Relaxed crystal structures

Sc2NCl (P63/mmc), relaxed in r2SCAN:
{"group": "P6_3/mmc", "cell": {"a": 3.329, "c": 12.317}, "sites": [["Sc", "4f", "1/3", "2/3", 0.0892], ["N", "2a", 0, 0, 0], ["Cl", "2d", "1/3", "2/3", 0.75]]}

Sc2MoC2Cl (P63/mmc), relaxed in r2SCAN:
{"group": "P6_3/mmc", "cell": {"a": 3.287, "c": 17.362}, "sites": [["Mo", "2a", 0, 0, 0], ["Sc", "4f", "1/3", "2/3", 0.1323], ["C", "4f", "1/3", "2/3", 0.5711], ["Cl", "2b", 0, 0, 0.25]]}

Sc2MoC2Cl (P-3m1), relaxed in r2SCAN:
{"group": "P-3m1", "cell": {"a": 3.288, "c": 8.718}, "sites": [["Mo", "1a", 0, 0, 0], ["C", "2d", "1/3", "2/3", 0.1418], ["Sc", "2d", "2/3", "1/3", 0.263], ["Cl", "1b", 0, 0, 0.5]]}

CaSc7Ta2C6Cl6 (C2/m), relaxed in r2SCAN:
{"group": "C2/m", "cell": {"a": 5.782, "b": 10.016, "c": 12.496, "beta": 98.69}, "sites": [["Sc", "2a", 0, 0, 0], ["Ta", "4g", 0, 0.3331, 0], ["C", "4i", 0.3767, 0, 0.1053], ["C", "8j", 0.3632, 0.3288, 0.1053], ["Sc", "4i", 0.7342, 0, 0.1971], ["Sc", "8j", 0.7294, 0.3356, 0.1971], ["Cl", "4i", 0.11, 0, 0.3509], ["Cl", "8j", 0.1161, 0.3311, 0.3486], ["Ca", "2d", 0, 0.5, 0.5]]}

NaSc7Ta2C6Cl6 (C2/m), relaxed in r2SCAN:
{"group": "C2/m", "cell": {"a": 5.769, "b": 9.992, "c": 12.6, "beta": 98.57}, "sites": [["Sc", "2a", 0, 0, 0], ["Ta", "4g", 0, 0.3332, 0], ["C", "4i", 0.3773, 0, 0.1037], ["C", "8j", 0.362, 0.3282, 0.1038], ["Sc", "4i", 0.7342, 0, 0.1988], ["Sc", "8j", 0.7299, 0.3351, 0.1988], ["Cl", "4i", 0.11, 0, 0.3433], ["Cl", "8j", 0.1118, 0.3325, 0.3411], ["Na", "2d", 0, 0.5, 0.5]]}

LiSc6HfTa2C6Cl6 (C2/m), relaxed in r2SCAN:
{"group": "C2/m", "cell": {"a": 5.754, "b": 9.966, "c": 11.955, "beta": 99.21}, "sites": [["Hf", "2a", 0, 0, 0], ["Ta", "4g", 0, 0.3333, 0], ["C", "4i", 0.3751, 0, 0.1093], ["C", "8j", 0.367, 0.3306, 0.1094], ["Sc", "4i", 0.7373, 0, 0.2102], ["Sc", "8j", 0.7362, 0.3339, 0.2102], ["Cl", "4i", 0.1211, 0, 0.3625], ["Cl", "8j", 0.1199, 0.3336, 0.3613], ["Li", "2d", 0, 0.5, 0.5]]}

NaSc6HfTa2C6Cl6 (C2/m), relaxed in r2SCAN:
{"group": "C2/m", "cell": {"a": 5.759, "b": 9.975, "c": 12.618, "beta": 98.67}, "sites": [["Hf", "2a", 0, 0, 0], ["Ta", "4g", 0, 0.3332, 0], ["C", "4i", 0.3729, 0, 0.1034], ["C", "8j", 0.3648, 0.3306, 0.1034], ["Sc", "4i", 0.733, 0, 0.1988], ["Sc", "8j", 0.732, 0.334, 0.1989], ["Cl", "4i", 0.1115, 0, 0.3426], ["Cl", "8j", 0.1136, 0.3325, 0.3414], ["Na", "2d", 0, 0.5, 0.5]]}

NaSc6HfTa2C6F6 (C2/m), relaxed in r2SCAN:
{"group": "C2/m", "cell": {"a": 5.57, "b": 9.649, "c": 10.996, "beta": 99.67}, "sites": [["Hf", "2a", 0, 0, 0], ["Ta", "4g", 0, 0.3337, 0], ["C", "4i", 0.3783, 0, 0.1208], ["C", "8j", 0.3712, 0.3309, 0.1215], ["Sc", "4i", 0.7455, 0, 0.233], ["Sc", "8j", 0.7427, 0.3332, 0.2329], ["F", "4i", 0.1352, 0, 0.355], ["F", "8j", 0.1088, 0.3418, 0.3535], ["Na", "2d", 0, 0.5, 0.5]]}

NaSc7Ta4WC9F6 (Cm), relaxed in r2SCAN:
{"group": "Cm", "cell": {"a": 5.547, "b": 9.597, "c": 13.443, "beta": 97.97}, "sites": [["C", "2a", 0, 0, 0], ["C", "4b", -0.0001, 0.3317, 0.0008], ["Sc", "2a", 0.6984, 0, 0.0966], ["Ta", "4b", 0.6965, 0.3334, 0.0924], ["W", "2a", 0.3132, 0, 0.9101], ["Ta", "4b", 0.2962, 0.3363, 0.9083], ["C", "2a", 0.3906, 0, 0.1946], ["C", "4b", 0.4022, 0.3299, 0.1964], ["C", "2a", 0.6028, 0, 0.8096], ["C", "4b", 0.6025, 0.3329, 0.8113], ["Sc", "2a", 0.0918, 0, 0.2846], ["Sc", "4b", 0.0971, 0.3338, 0.2846], ["Sc", "2a", 0.9077, 0, 0.7218], ["Sc", "4b", 0.9056, 0.3324, 0.7216], ["F", "2a", 0.7778, 0, 0.3855], ["F", "4b", 0.8037, 0.3421, 0.3833], ["F", "2a", 0.2195, 0, 0.6241], ["F", "4b", 0.1979, 0.3406, 0.622], ["Na", "2a", 0.4996, 0, 0.5025]]}

LiSc7Ta4WC9F6 (Cm), relaxed in r2SCAN:
{"group": "Cm", "cell": {"a": 5.549, "b": 9.602, "c": 12.744, "beta": 98.46}, "sites": [["C", "2a", 0, 0, 0], ["C", "4b", -0.0001, 0.3317, 0.0007], ["Sc", "2a", 0.7005, 0, 0.1019], ["Ta", "4b", 0.6986, 0.3334, 0.0975], ["W", "2a", 0.3107, 0, 0.9052], ["Ta", "4b", 0.2943, 0.3361, 0.9031], ["C", "2a", 0.3944, 0, 0.205], ["C", "4b", 0.4064, 0.3298, 0.2076], ["C", "2a", 0.5989, 0, 0.7994], ["C", "4b", 0.5983, 0.3327, 0.8006], ["Sc", "2a", 0.0984, 0, 0.3003], ["Sc", "4b", 0.1031, 0.3339, 0.3004], ["Sc", "2a", 0.9023, 0, 0.7062], ["Sc", "4b", 0.8998, 0.3326, 0.7059], ["F", "2a", 0.7728, 0, 0.4075], ["F", "4b", 0.8178, 0.3483, 0.4051], ["F", "2a", 0.2202, 0, 0.6036], ["F", "4b", 0.1841, 0.3466, 0.6009], ["Li", "2a", 0.5048, 0, 0.5013]]}

NaSc8TaW3C9F6 (Cm), relaxed in r2SCAN:
{"group": "Cm", "cell": {"a": 5.525, "b": 9.569, "c": 13.499, "beta": 97.8}, "sites": [["C", "2a", 0, 0, 0], ["C", "4b", 0.0047, 0.3348, 0], ["Ta", "2a", 0.6998, 0, 0.0927], ["Sc", "4b", 0.7034, 0.3335, 0.1013], ["W", "2a", 0.2775, 0, 0.9093], ["W", "4b", 0.3211, 0.3189, 0.9094], ["C", "2a", 0.4119, 0, 0.1999], ["C", "4b", 0.3986, 0.3376, 0.2006], ["C", "2a", 0.6099, 0, 0.8186], ["C", "4b", 0.6084, 0.3333, 0.8143], ["Sc", "2a", 0.0986, 0, 0.2892], ["Sc", "4b", 0.0986, 0.3323, 0.2891], ["Sc", "2a", 0.9086, 0, 0.7265], ["Sc", "4b", 0.9146, 0.3354, 0.7265], ["F", "2a", 0.7827, 0, 0.3877], ["F", "4b", 0.8072, 0.3416, 0.3894], ["F", "2a", 0.2338, 0, 0.6283], ["F", "4b", 0.2032, 0.3436, 0.6283], ["Na", "2a", 0.5054, 0, 0.5045]]}

NaSc8HfW3C9F6 (Cm), relaxed in r2SCAN:
{"group": "Cm", "cell": {"a": 5.545, "b": 9.606, "c": 13.562, "beta": 97.81}, "sites": [["C", "2a", 0, 0, 0], ["C", "4b", -0.0008, 0.3328, 0.0002], ["Hf", "2a", 0.699, 0, 0.1007], ["Sc", "4b", 0.7018, 0.3335, 0.107], ["W", "2a", 0.2756, 0, 0.9117], ["W", "4b", 0.3175, 0.3192, 0.9119], ["C", "2a", 0.4053, 0, 0.2064], ["C", "4b", 0.3997, 0.3352, 0.2071], ["C", "2a", 0.6055, 0, 0.8192], ["C", "4b", 0.6054, 0.3333, 0.8178], ["Sc", "2a", 0.0971, 0, 0.2951], ["Sc", "4b", 0.0975, 0.3325, 0.2951], ["Sc", "2a", 0.905, 0, 0.7293], ["Sc", "4b", 0.9114, 0.3355, 0.7292], ["F", "2a", 0.7804, 0, 0.3943], ["F", "4b", 0.8058, 0.3417, 0.3948], ["F", "2a", 0.2299, 0, 0.6324], ["F", "4b", 0.2004, 0.3432, 0.6324], ["Na", "2a", 0.5023, 0, 0.5079]]}

NaSc7Ta4WC9F6 (Cm), relaxed in r2SCAN:
{"group": "Cm", "cell": {"a": 5.544, "b": 9.591, "c": 13.613, "beta": 97.86}, "sites": [["C", "2a", 0, 0, 0], ["C", "4b", 0.0015, 0.3316, 0.0013], ["Sc", "2a", 0.3671, 0, 0.0957], ["Ta", "4b", 0.3659, 0.3326, 0.0916], ["W", "2a", 0.6246, 0, 0.9118], ["Ta", "4b", 0.6454, 0.3348, 0.9096], ["C", "2a", 0.7401, 0, 0.1925], ["C", "4b", 0.7301, 0.3298, 0.1944], ["C", "2a", 0.274, 0, 0.8121], ["C", "4b", 0.271, 0.3309, 0.814], ["Sc", "2a", 0.0986, 0, 0.2812], ["Sc", "4b", 0.094, 0.334, 0.2815], ["Sc", "2a", 0.9094, 0, 0.7296], ["Sc", "4b", 0.9081, 0.333, 0.7232], ["F", "2a", 0.4824, 0, 0.3816], ["F", "4b", 0.4528, 0.3425, 0.3791], ["F", "2a", 0.5604, 0, 0.6292], ["F", "4b", 0.5332, 0.3408, 0.6269], ["Na", "2a", 0.8381, 0, 0.4994]]}

NaSc7Ta4WC9F6 (Cm), relaxed in r2SCAN:
{"group": "Cm", "cell": {"a": 5.489, "b": 9.51, "c": 13.762, "beta": 90.18}, "sites": [["C", "2a", 0, 0, 0], ["C", "4b", -0.0078, 0.3293, 0.0001], ["Sc", "2a", 0.6619, 0, 0.1013], ["Ta", "4b", 0.6624, 0.3334, 0.1076], ["W", "2a", 0.6636, 0, 0.899], ["Ta", "4b", 0.6619, 0.333, 0.9033], ["C", "2a", 0.3202, 0, 0.1982], ["C", "4b", 0.3343, 0.3287, 0.1986], ["C", "2a", 0.3305, 0, 0.8109], ["C", "4b", 0.3268, 0.3344, 0.8104], ["Sc", "2a", -0.0083, 0, 0.2894], ["Sc", "4b", -0.0002, 0.3345, 0.2894], ["Sc", "2a", -0.0068, 0, 0.7204], ["Sc", "4b", -0.0063, 0.3321, 0.7205], ["F", "2a", 0.6498, 0, 0.3861], ["F", "4b", 0.6727, 0.3414, 0.3847], ["F", "2a", 0.6443, 0, 0.6249], ["F", "4b", 0.6681, 0.3414, 0.6236], ["Na", "2a", 0.3272, 0, 0.5052]]}

NaSc7Ta4WC9F6 (P1), relaxed in r2SCAN:
{"group": "P1", "cell": {"a": 5.545, "b": 5.546, "c": 13.432, "alpha": 93.98, "beta": 93.97, "gamma": 120}, "sites": [["C", "1a", 0, 0, 0], ["C", "1a", 0.664, 0.3326, -0.0001], ["C", "1a", 0.3324, 0.6687, -0.0001], ["Sc", "1a", 0.6978, 0.6993, 0.0961], ["Ta", "1a", 0.3645, 0.0331, 0.095], ["W", "1a", 0.0278, 0.3626, 0.0868], ["Ta", "1a", 0.3111, 0.3069, 0.909], ["Ta", "1a", 0.9642, 0.6422, 0.909], ["Ta", "1a", 0.6294, 0.9605, 0.909], ["C", "1a", 0.3912, 0.3908, 0.1928], ["C", "1a", 0.0716, 0.7344, 0.1934], ["C", "1a", 0.7284, 0.0711, 0.1934], ["C", "1a", 0.6007, 0.6022, 0.8069], ["C", "1a", 0.2676, 0.9358, 0.8079], ["C", "1a", 0.9345, 0.2695, 0.8092], ["Sc", "1a", 0.0904, 0.0923, 0.2816], ["Sc", "1a", 0.7628, 0.4321, 0.2818], ["Sc", "1a", 0.4299, 0.7622, 0.2816], ["Sc", "1a", 0.9055, 0.9069, 0.7188], ["Sc", "1a", 0.5708, 0.238, 0.7188], ["Sc", "1a", 0.2366, 0.5728, 0.7189], ["F", "1a", 0.7761, 0.7779, 0.3836], ["F", "1a", 0.4598, 0.1463, 0.3815], ["F", "1a", 0.1414, 0.4611, 0.379], ["F", "1a", 0.2179, 0.2214, 0.62], ["F", "1a", 0.856, 0.5375, 0.62], ["F", "1a", 0.5392, 0.8589, 0.62], ["Na", "1a", 0.4976, 0.4987, 0.4997]]}
